Relaxed surfaces of Zn2Li3S4In3Se4 (P21/m)

Miller indices refer to the conventional cell with roughly a = 7.0 Å, b = 4.0 Å, c = 26.2 Å, beta = 90.2°. A slab's termination, or an adsorbate's site, needn't be the most stable one. Unless it was free, the lattice is the bulk crystal's, which may come from another functional.

A (001) slab (6 In, 6 Li, 8 S, 8 Se and 4 Zn atoms), relaxed in r2SCAN+rVV10:
32
Lattice="4.0318 0 0 0 7.0587 0 0 0 37.4288" pbc="T T F"
Se 1.008 2.874 7.165
Se 3.024 6.583 7.165
Zn 1.008 0.56 8.058
In 3.024 4.201 8.119
Se 1.008 0.712 10.562
S 3.024 4.12 10.635
Li 1.008 3.12 11.368
In 3.024 6.417 11.467
Se 1.008 2.845 13.868
S 3.024 6.514 13.943
In 3.024 4.178 14.748
Li 1.008 0.488 14.824
S 3.024 4.182 17.208
S 1.008 0.51 17.255
Li 1.008 2.931 17.603
Zn 3.024 6.429 17.72
Zn 1.008 0.629 19.709
Li 3.024 4.128 19.826
S 1.008 2.877 20.221
S 3.024 6.548 20.174
Li 3.024 6.571 22.604
In 1.008 2.88 22.68
S 1.008 0.545 23.486
Se 3.024 4.214 23.561
In 1.008 0.642 25.962
Li 3.024 3.939 26.061
S 1.008 2.939 26.794
Se 3.024 6.347 26.867
In 1.008 2.858 29.31
Zn 3.024 6.498 29.371
Se 1.008 0.476 30.264
Se 3.024 4.185 30.264

A (001) slab (12 In, 12 Li, 16 S, 16 Se and 8 Zn atoms), relaxed in r2SCAN+rVV10 with the first 34 atoms held:
64
Lattice="4.0318 0 0 0 7.0587 0 0 0 63.7023" pbc="T T F"
Zn 3.024 6.432 17.719
Zn 1.008 0.627 19.71
Li 3.024 4.127 19.826
S 1.008 2.875 20.221
S 3.024 6.546 20.175
Li 3.024 6.572 22.605
In 1.008 2.881 22.681
S 1.008 0.546 23.487
Se 3.024 4.214 23.56
In 1.008 0.642 25.963
Li 3.024 3.939 26.06
S 1.008 2.939 26.793
Se 3.024 6.346 26.867
In 1.008 2.86 29.31
Zn 3.024 6.501 29.371
Se 1.008 0.475 30.254
Se 3.024 4.187 30.259
Se 1.008 2.78 33.444
Se 3.024 6.492 33.448
Zn 1.008 0.467 34.332
In 3.024 4.108 34.393
Se 1.008 0.621 36.835
S 3.024 4.028 36.909
Li 1.008 3.029 37.642
In 3.024 6.325 37.739
Se 1.008 2.754 40.142
S 3.024 6.422 40.215
In 3.024 4.087 41.022
Li 1.008 0.395 41.097
S 1.008 0.421 43.527
S 3.024 4.093 43.481
Li 1.008 2.841 43.876
Zn 3.024 6.341 43.992
Zn 1.008 0.536 45.984
Se 1.008 2.874 7.165
Se 3.024 6.583 7.165
Zn 1.008 0.56 8.058
In 3.024 4.201 8.119
Se 1.008 0.712 10.562
S 3.024 4.12 10.635
Li 1.008 3.12 11.368
In 3.024 6.417 11.467
Se 1.008 2.845 13.868
S 3.024 6.514 13.943
In 3.024 4.178 14.748
Li 1.008 0.488 14.824
S 3.024 4.182 17.208
S 1.008 0.51 17.255
Li 1.008 2.931 17.603
Li 3.024 4.037 46.099
S 3.024 6.457 46.448
S 1.008 2.786 46.495
Li 3.024 6.48 48.878
In 1.008 2.789 48.954
S 1.008 0.454 49.759
Se 3.024 4.123 49.834
In 1.008 0.551 52.236
Li 3.024 3.848 52.334
S 1.008 2.848 53.067
Se 3.024 6.256 53.141
In 1.008 2.767 55.583
Zn 3.024 6.407 55.645
Se 1.008 0.384 56.538
Se 3.024 4.094 56.538
